Relaxed point defects in Ba2MgWO6 (Fm-3m)

Each is one defect in a periodic cell, named by the atoms that it adds and removes. Nearby atoms may have rearranged, and its site needn't be the most stable one. Unless it was free, the lattice is the bulk crystal's, which may come from another functional.

W in place of one O atom (Ba12Mg6O35W7, charge +8), loosely relaxed in r2SCAN:
60
Lattice="8.112 4.056 -4.056 4.056 -8.112 -4.056 -4.056 -4.056 -8.112" pbc="T T T"
Ba 6.016 -6.037 -14.208
O 6.084 -8.011 -12.256
O 8.181 -6.117 -12.252
O 4.779 -1.737 -12.308
O 2.183 -8.088 -12.195
W 4.137 -7.999 -12.216
O 4.064 -6.115 -12.188
W 8.038 -4.306 -12.192
O 6.157 -4.222 -12.143
Mg 4.097 -4.135 -12.069
O 4.907 0.021 -10.757
O 4.143 -8.051 -10.261
O 8.119 -4.175 -10.252
Ba 2.109 -9.889 -10.15
Ba 2.081 -6.149 -10.175
Ba 6.017 -6.11 -10.114
Ba 2.16 -1.977 -10.112
O -0.065 -8.114 -10.045
O 4.054 -4.081 -9.978
Ba 6.062 -2.515 -9.608
O -1.325 -3.942 -9.057
Mg 4.049 -8.07 -8.188
O 2.095 -4.198 -8.166
O 8.125 -1.943 -8.155
O 0.143 -1.79 -8.173
O 6.137 -0.092 -8.16
O 1.824 -8.019 -8.131
O -0.451 -6.232 -8.052
Mg 0.408 -3.567 -8.104
O 3.996 -2.168 -8.078
Mg 4.08 -0.069 -8.08
O 4.044 -6.025 -8.042
W 3.984 -4.154 -8.025
O 5.977 -4.152 -7.981
O 10.261 -4.179 -8.044
Mg 8.123 -4.147 -8.041
W 7.999 -0.038 -8.003
O 8.185 -6.222 -7.942
W -1.671 -4.968 -7.663
O -0.524 -4.176 -6.42
Ba 1.839 -6.057 -6.196
Ba 6.12 -5.876 -6.156
O 8.081 0.013 -6.188
Ba 6.08 2.035 -6.193
O 4.039 -8.136 -6.07
O 3.977 -4.04 -6.147
Ba 2.055 -1.929 -6.078
O 4.123 0.054 -6.06
O 8.18 -3.967 -6.019
Ba 6.094 -2.096 -6.021
W 3.867 -7.924 -4.297
O 1.771 -4.063 -4.303
W 4.127 0.051 -4.27
O 4.005 -6.146 -4.163
O -0.084 -2.182 -4.178
Mg 4.121 -4.008 -4.099
O 4.159 -1.83 -3.964
O 2.263 0.012 -3.965
O 6.004 0.082 -3.926
Ba 2.04 -2.203 -2.435

W in place of one O atom (Ba12Mg6O35W7, charge +3, atomic moments summing to 0.9 μB), loosely relaxed in r2SCAN:
60
Lattice="8.112 4.056 -4.056 4.056 -8.112 -4.056 -4.056 -4.056 -8.112" pbc="T T T"
Ba 6.061 -6.078 -14.215
O 2.173 -8.113 -12.186
W 4.115 -8.083 -12.206
O 6.065 -8.073 -12.238
O 4.085 -6.164 -12.203
O 8.156 -5.955 -12.218
W 8.011 -4.111 -12.196
O 4.442 -1.858 -12.193
O 6.137 -4.17 -12.104
Mg 4.106 -4.057 -12.119
O 4.115 -8.091 -10.263
O 0.09 -4.032 -10.277
O 4.444 0.008 -10.328
Ba 2.052 -6.068 -10.207
O 8.174 -4.093 -10.246
Ba 2.041 -9.91 -10.143
O -0.117 -8.04 -10.058
Ba 6.078 -6.164 -10.119
Ba 2.19 -2.037 -10.143
O 4.048 -4.119 -9.967
Ba 6.203 -2.602 -9.573
Mg 0.203 -3.885 -8.294
Mg 4.056 -8.078 -8.187
O 1.796 -7.891 -8.184
O 8.159 -6.177 -8.137
O 3.994 -6.06 -8.079
O -0.57 -5.978 -8.082
O 4.048 -2.214 -8.06
O 0.09 -1.904 -8.15
O 8.176 -1.935 -8.087
Mg 4.106 -0.06 -8.121
W 8.012 0.015 -8.071
W 3.994 -4.184 -7.997
Mg 8.249 -4.177 -8.005
O 10.269 -4.2 -7.983
O 2.084 -4.144 -8.037
O 6.138 -0.079 -8.013
O 5.948 -4.273 -7.911
W -2.135 -4.82 -7.366
O -0.569 -4.1 -6.206
O 8.156 0.039 -6.228
O 4.015 -8.071 -6.127
Ba 1.867 -6.051 -6.13
Ba 6.212 -6.083 -6.098
O 3.995 -4.103 -6.122
Ba 2.052 -1.973 -6.114
Ba 6.061 2.033 -6.102
O 8.159 -4.043 -6.004
Ba 6.078 -2.061 -6.016
O 4.086 0.022 -6.017
W 3.985 -7.884 -4.298
O 1.796 -3.996 -4.291
O 4.014 -6.055 -4.111
Mg 4.058 -3.996 -4.103
O -0.116 -2.124 -4.143
O 4.115 -1.919 -4.09
O 2.173 0.005 -4.068
W 4.115 0.025 -4.097
O 6.065 0.056 -4.108
Ba 2.041 -2.038 -2.273

W in place of one O atom (Ba12Mg6O35W7, charge +1, atomic moments summing to 0.9 μB), loosely relaxed in r2SCAN:
60
Lattice="8.112 4.056 -4.056 4.056 -8.112 -4.056 -4.056 -4.056 -8.112" pbc="T T T"
Ba 6.097 -6.092 -14.253
O 2.165 -8.105 -12.174
W 4.103 -8.09 -12.198
O 6.053 -8.078 -12.221
O 4.082 -6.165 -12.195
O 8.144 -5.937 -12.212
Mg 4.106 -4.032 -12.157
W 8.024 -4.043 -12.199
O 4.312 -1.903 -12.165
O 6.136 -4.144 -12.117
O 4.104 -8.093 -10.254
O 0.087 -4.04 -10.269
O 4.313 -0.019 -10.279
Ba 1.996 -9.984 -10.151
Ba 2.04 -6.072 -10.197
O 8.153 -4.095 -10.241
Ba 2.203 -1.987 -10.194
O -0.103 -8.045 -10.072
Ba 6.095 -6.154 -10.149
O 4.055 -4.121 -9.974
Ba 6.194 -2.558 -9.62
Mg 0.197 -3.929 -8.252
Mg 4.039 -8.09 -8.167
O 1.823 -7.916 -8.191
O 8.137 -6.188 -8.13
O -0.417 -6.05 -8.089
O 4.015 -6.054 -8.095
O 4.055 -2.208 -8.06
O 0.087 -1.912 -8.141
O 8.154 -1.941 -8.085
Mg 4.106 -0.023 -8.148
W 8.025 0.018 -8.138
W 3.999 -4.174 -8.008
Mg 8.245 -4.163 -8.018
O 2.097 -4.142 -8.04
O 10.208 -4.144 -8.037
O 6.136 -0.065 -8.037
O 5.963 -4.249 -7.934
W -2.173 -4.8 -7.383
O 8.144 0.032 -6.244
O 3.999 -8.069 -6.148
Ba 1.932 -6.106 -6.076
Ba 6.187 -6.1 -6.081
O -0.417 -4.093 -6.131
O 4.017 -4.087 -6.128
Ba 2.04 -1.984 -6.11
Ba 6.096 2.072 -6.089
O 8.136 -4.051 -5.993
Ba 6.096 -2.031 -6.026
O 4.081 0.014 -6.016
W 4.092 -7.925 -4.256
O 1.824 -3.991 -4.267
O 3.999 -6.034 -4.112
Mg 4.04 -4.015 -4.091
O -0.102 -2.109 -4.138
O 4.104 -1.927 -4.089
O 2.165 -0.006 -4.076
W 4.104 0.017 -4.091
O 6.053 0.039 -4.104
Ba 1.996 -2.029 -2.199

W in place of one O atom (Ba12Mg6O35W7, charge +5, atomic moments summing to 0.9 μB), loosely relaxed in r2SCAN:
60
Lattice="8.112 4.056 -4.056 4.056 -8.112 -4.056 -4.056 -4.056 -8.112" pbc="T T T"
Ba 6.06 -6.046 -14.208
O 6.091 -8.037 -12.259
O 2.192 -8.112 -12.191
W 4.139 -8.054 -12.215
O 4.077 -6.142 -12.199
O 8.168 -6 -12.24
O 6.152 -4.195 -12.156
W 8.042 -4.101 -12.196
O 4.534 -1.845 -12.223
Mg 4.119 -4.067 -12.113
O 4.542 -0.03 -10.469
O 4.148 -8.074 -10.265
Ba 2.09 -6.123 -10.174
Ba 6.058 -6.101 -10.181
O 8.151 -4.178 -10.219
Ba 2.042 -9.917 -10.131
O -0.055 -8.079 -10.076
Ba 2.22 -1.987 -10.147
O 4.074 -4.101 -9.99
Ba 6.167 -2.52 -9.697
O -1.204 -4.115 -9.12
Mg 4.066 -8.08 -8.19
O 1.863 -7.981 -8.152
O 0.172 -1.865 -8.155
Mg 4.117 0.001 -8.235
O 4.068 -6.028 -8.064
O 2.139 -4.142 -8.121
O 4.066 -2.18 -8.092
O 8.147 -1.934 -8.137
O 6.131 -0.069 -8.082
W 7.999 -0.014 -8.084
O -0.344 -6.19 -8.023
O 6.02 -4.185 -8.003
Mg 8.189 -4.173 -8.04
O 10.235 -4.233 -8.001
W 4.046 -4.145 -8.036
Mg 0.343 -3.759 -8.028
O 8.168 -6.269 -7.946
W -2.019 -4.781 -7.601
O -0.581 -4.135 -6.285
Ba 1.857 -6.061 -6.179
O 4.036 -4.044 -6.15
O 8.106 0.016 -6.244
Ba 6.093 2.086 -6.191
O 4.043 -8.084 -6.099
Ba 6.144 -5.968 -6.114
Ba 6.136 -2.094 -6.061
Ba 2.06 -1.964 -6.126
O 4.122 0.044 -6.099
O 8.168 -4.01 -6.011
W 3.898 -7.859 -4.305
O 1.783 -4.025 -4.343
W 4.114 0.023 -4.315
O -0.084 -2.147 -4.173
O 3.994 -6.06 -4.131
Mg 4.108 -4 -4.104
O 4.15 -1.854 -3.994
O 2.25 -0.021 -4.028
O 5.998 0.045 -3.968
Ba 2.033 -2.205 -2.332

W in place of one O atom (Ba12Mg6O35W7, charge +7, atomic moments summing to 0.9 μB), loosely relaxed in r2SCAN:
60
Lattice="8.112 4.056 -4.056 4.056 -8.112 -4.056 -4.056 -4.056 -8.112" pbc="T T T"
Ba 6.024 -6.047 -14.222
O 6.093 -8.002 -12.259
O 8.193 -6.075 -12.253
O 2.189 -8.102 -12.195
W 4.141 -8.001 -12.214
O 4.06 -6.114 -12.193
O 6.15 -4.269 -12.154
W 8.024 -4.252 -12.194
O 4.686 -1.861 -12.218
Mg 4.112 -4.097 -12.078
O 4.78 -0.006 -10.64
O 4.146 -8.05 -10.26
Ba 2.082 -6.134 -10.179
O 8.124 -4.166 -10.246
Ba 2.093 -9.88 -10.139
O -0.067 -8.107 -10.058
Ba 6.028 -6.107 -10.125
Ba 2.189 -1.984 -10.123
O 4.057 -4.096 -9.972
Ba 6.089 -2.505 -9.634
O -1.221 -3.98 -9.087
Mg 4.065 -8.067 -8.186
O 8.14 -1.939 -8.154
O 0.176 -1.798 -8.155
O 1.821 -7.979 -8.139
O -0.549 -6.221 -8.062
O 2.106 -4.186 -8.145
O 10.272 -4.223 -8.053
Mg 0.394 -3.606 -8.05
O 4.01 -2.169 -8.078
O 6.14 -0.088 -8.131
Mg 4.097 -0.045 -8.129
O 4.054 -6.026 -8.034
W 4.004 -4.15 -8.025
O 5.99 -4.157 -7.988
Mg 8.149 -4.155 -8.045
W 8.006 -0.03 -8.028
O 8.178 -6.234 -7.95
W -1.814 -4.896 -7.672
O -0.577 -4.159 -6.4
Ba 1.837 -6.059 -6.196
O 8.092 0.018 -6.213
Ba 6.083 2.057 -6.194
O 4.075 -8.146 -6.074
Ba 6.13 -5.896 -6.146
O 3.996 -4.038 -6.144
Ba 2.064 -1.935 -6.088
O 4.128 0.054 -6.075
O 8.185 -3.983 -6.018
Ba 6.11 -2.096 -6.028
W 3.903 -7.916 -4.295
O 1.781 -4.049 -4.321
W 4.125 0.046 -4.291
O 4.015 -6.131 -4.162
O -0.087 -2.172 -4.185
Mg 4.112 -4.006 -4.102
O 4.155 -1.832 -3.975
O 2.26 0.005 -3.991
O 6.002 0.077 -3.942
Ba 2.036 -2.204 -2.408

W in place of one Ba atom (Ba11Mg6O36W7, charge +4), loosely relaxed in r2SCAN:
60
Lattice="8.112 4.056 -4.056 4.056 -8.112 -4.056 -4.056 -4.056 -8.112" pbc="T T T"
Ba 6.114 -6.221 -14.253
W 7.847 -4.165 -12.288
O 7.777 -6.035 -12.169
O 6.046 -3.983 -12.154
O 3.98 -1.924 -12.201
W 0.01 -12.133 -12.146
O 5.848 -8.316 -12.078
O 2.101 -7.961 -12.112
W 3.977 -8.029 -12.146
O 4.12 -6.209 -12.061
Mg 3.984 -3.982 -12.098
O 8.231 -4.103 -10.39
O 4.003 -0.021 -10.251
O 0.04 -3.991 -10.193
Ba 2.076 -2.026 -10.169
Ba 6.014 -1.996 -10.209
O -0.282 -8.095 -10.095
Ba 1.975 -6.069 -10.1
Ba 6.103 -6.104 -10.062
O 4.008 -8.309 -10.035
O 4.062 -4.05 -10.033
O 1.828 -8.977 -8.954
O 6.299 0.585 -8.473
O -2.153 -4.152 -8.169
Mg 8.118 -4.15 -8.215
O 7.948 -1.915 -8.182
Mg 4.061 0.058 -8.16
O 0.131 -6.302 -8.146
O 8.186 -6.17 -8.118
O 3.999 -5.988 -8.119
Mg -0.008 -4.107 -8.116
O 6.023 -4.097 -8.133
O 2.143 -3.957 -8.082
W 4.087 -4.036 -8.122
O 10.186 -3.994 -8.127
O 4.19 -2.083 -8.119
W 8.161 -0.126 -8.089
Mg 4.317 -7.958 -8.013
O -0.546 -1.952 -7.534
O 7.994 0.046 -6.278
O 4.105 -4.056 -6.175
Ba 2.078 -6.111 -6.13
Ba 2.286 -2.017 -6.098
Ba 6.065 2.073 -6.057
O 3.986 -8.104 -6.047
Ba 6.059 -6.084 -6.017
O -0.064 -3.812 -6.016
Ba 6.007 -2.062 -6.033
O 4.151 0.013 -5.997
O 8.064 -4.18 -5.863
W -1.016 -1.956 -5.668
O 0.193 -1.966 -4.239
O 4.042 -6.183 -4.086
O 1.861 -4.106 -4.128
Mg 4.115 -4.102 -4.009
O 4.043 -1.912 -4.018
O 6.033 -0.05 -4.034
W 4.124 0.023 -4.03
O 2.203 0.069 -4.042
Ba 2.028 -1.934 -2.04

W in place of one Ba atom (Ba11Mg6O36W7, charge +3, atomic moments summing to 0.9 μB), loosely relaxed in r2SCAN:
60
Lattice="8.112 4.056 -4.056 4.056 -8.112 -4.056 -4.056 -4.056 -8.112" pbc="T T T"
Ba 6.107 -6.206 -14.251
W 7.895 -4.166 -12.282
W 0.006 -12.134 -12.154
O 7.798 -6.037 -12.174
O 6.078 -3.986 -12.16
O 3.981 -1.93 -12.206
O 5.873 -8.285 -12.101
O 2.097 -7.994 -12.137
W 3.988 -8.046 -12.148
O 4.105 -6.206 -12.093
Mg 3.995 -3.998 -12.119
O 8.231 -4.106 -10.375
O 4 -0.029 -10.261
O 0.028 -3.994 -10.198
Ba 2.072 -2.025 -10.17
Ba 6.029 -1.982 -10.208
O 3.981 -8.207 -10.086
O -0.232 -8.103 -10.093
Ba 1.979 -6.082 -10.106
Ba 6.092 -6.109 -10.078
O 4.064 -4.055 -10.042
O 1.905 -8.884 -8.778
O 6.264 0.495 -8.377
O -2.16 -4.146 -8.187
Mg 8.115 -4.142 -8.206
O 7.949 -1.913 -8.184
Mg 4.092 0.059 -8.169
O 0.138 -6.295 -8.139
O 8.177 -6.174 -8.124
O 3.998 -5.989 -8.111
Mg -0.017 -4.058 -8.1
O 6.019 -4.101 -8.136
O 2.142 -3.962 -8.093
W 4.081 -4.041 -8.126
O 10.183 -4 -8.127
O 4.179 -2.09 -8.124
W 8.128 -0.101 -8.08
Mg 4.275 -7.989 -8.034
O -0.415 -1.954 -7.579
O 4.094 -4.05 -6.18
O 8.026 0.005 -6.242
Ba 2.059 -6.1 -6.123
Ba 2.239 -2.016 -6.1
Ba 6.077 2.063 -6.073
O 3.979 -8.101 -6.048
Ba 6.06 -6.085 -6.019
O -0.104 -3.824 -6.017
Ba 6.011 -2.063 -6.041
O 4.134 0.005 -5.994
O 8.072 -4.187 -5.883
W -1.046 -1.907 -5.675
O 0.169 -2.014 -4.187
O 4.034 -6.183 -4.094
O 1.853 -4.102 -4.13
Mg 4.1 -4.1 -4.021
O 4.037 -1.918 -4.021
W 4.11 0.02 -4.034
O 6.023 -0.049 -4.033
O 2.185 0.065 -4.046
Ba 2.026 -1.95 -2.045

W in place of one Mg atom (Ba12Mg5O36W7, charge +4), loosely relaxed in r2SCAN:
60
Lattice="8.112 4.056 -4.056 4.056 -8.112 -4.056 -4.056 -4.056 -8.112" pbc="T T T"
Ba 6.101 -6.073 -14.195
W 4.066 -8.105 -12.26
O 8.16 -5.961 -12.168
Mg 4.052 -4.057 -12.166
W 8.036 -4.051 -12.172
O 6.187 -4.049 -12.174
O 4.044 -1.922 -12.191
O 2.157 -8.099 -12.129
O 5.977 -8.103 -12.121
O 4.061 -6.191 -12.14
W 4.04 -0.009 -12.075
O 8.159 -4.055 -10.262
Ba 2.011 -10.152 -10.168
Ba 6.092 -6.069 -10.154
O -0.053 -4.057 -10.25
Ba 6.099 -2.026 -10.152
O 4.031 -0.011 -10.227
Ba 2.013 -6.075 -10.147
Ba 2.006 -2.042 -10.135
O 0.047 -8.114 -10.025
O 4.062 -8.114 -10.043
O 4.062 -4.082 -10.031
Mg 8.109 -4.103 -8.157
O 10.241 -4.066 -8.155
O 2.12 -8.107 -8.116
W 4.051 -8.114 -8.111
O 0.046 -6.198 -8.109
O 4.062 -6.179 -8.107
O 8.06 -6.208 -8.108
O -2.162 -4.07 -8.145
Mg -0.003 -4.058 -8.112
O 2.157 -4.094 -8.123
O 5.977 -4.101 -8.119
W 4.067 -3.965 -8.118
O 4.075 -2.117 -8.12
O 0.015 -1.903 -8.064
O 8.088 -1.941 -8.1
W 8.095 -0.095 -8.101
Mg 4.053 0.046 -8.063
O 6.185 0.043 -8.1
O 4.047 -8.111 -6.173
O 4.072 -4.102 -6.207
O 8.1 0.024 -6.188
Ba 2.011 -6.055 -6.074
Ba 6.097 -6.074 -6.051
Ba 2.039 -2.061 -6.093
Ba 6.062 -2.031 -6.068
Ba 6.07 2.012 -6.068
O -0.02 -4.012 -5.956
O 8.131 -4.046 -5.995
O 4.002 -0.003 -5.958
O 4.035 -6.209 -4.098
Mg 4.053 -4.055 -4.052
O -0.009 -1.935 -4.054
O 4.003 -1.916 -4.054
O 1.893 -4.021 -4.039
O 1.933 -0.006 -4.047
W 4.123 -0.007 -4.047
O 5.973 -0.008 -4.047
Ba 2.037 -2.038 -2.016

W in place of one Mg atom (Ba12Mg5O36W7, charge +3, atomic moments summing to 0.9 μB), loosely relaxed in r2SCAN:
60
Lattice="8.112 4.056 -4.056 4.056 -8.112 -4.056 -4.056 -4.056 -8.112" pbc="T T T"
Ba 6.098 -6.046 -14.199
W 4.065 -8.108 -12.262
O 8.126 -5.982 -12.169
Mg 4.053 -4.057 -12.166
O 6.199 -4.052 -12.175
W 8.082 -4.051 -12.17
O 4.043 -1.917 -12.195
O 2.159 -8.104 -12.126
O 5.971 -8.112 -12.113
O 4.063 -6.197 -12.135
W 4.041 -0.006 -12.07
O 8.157 -4.056 -10.255
Ba 2.015 -10.148 -10.151
O -0.05 -4.054 -10.243
O 4.027 -0.012 -10.225
Ba 2.012 -6.069 -10.145
Ba 6.097 -6.061 -10.15
Ba 2.007 -2.068 -10.133
Ba 6.111 -2.043 -10.134
O 0.044 -8.115 -10.033
O 4.059 -8.114 -10.029
O 4.061 -4.078 -10.04
Mg 8.113 -4.085 -8.156
O 10.247 -4.058 -8.162
O 2.042 -8.11 -8.115
W 4.053 -8.113 -8.11
O 0.015 -6.18 -8.115
O 8.093 -6.188 -8.108
O 4.063 -6.098 -8.107
O -2.165 -4.065 -8.148
Mg -0.007 -4.061 -8.11
O 2.136 -4.067 -8.121
O 5.994 -4.07 -8.12
W 4.064 -4.013 -8.118
O 4.063 -2.134 -8.12
O 0.005 -1.904 -8.063
O 8.099 -1.924 -8.1
Mg 4.049 0.027 -8.063
O 6.168 0.013 -8.099
W 8.099 -0.046 -8.101
O 4.046 -8.112 -6.191
O 4.074 -4.098 -6.2
O 8.102 0.021 -6.179
Ba 2.005 -6.051 -6.076
Ba 6.09 -6.079 -6.068
Ba 2.045 -2.063 -6.087
Ba 6.053 -2.015 -6.085
Ba 6.065 2.004 -6.07
O -0.023 -4.015 -5.964
O 8.135 -4.046 -5.995
O 4.006 -0.002 -5.965
O 4.045 -6.209 -4.1
Mg 4.057 -4.052 -4.054
O -0.013 -2.016 -4.056
O 1.914 -4.046 -4.042
O 4.035 -1.934 -4.05
O 2.008 -0.004 -4.049
W 4.08 -0.007 -4.049
O 5.963 -0.006 -4.045
Ba 2.039 -2.044 -2.018
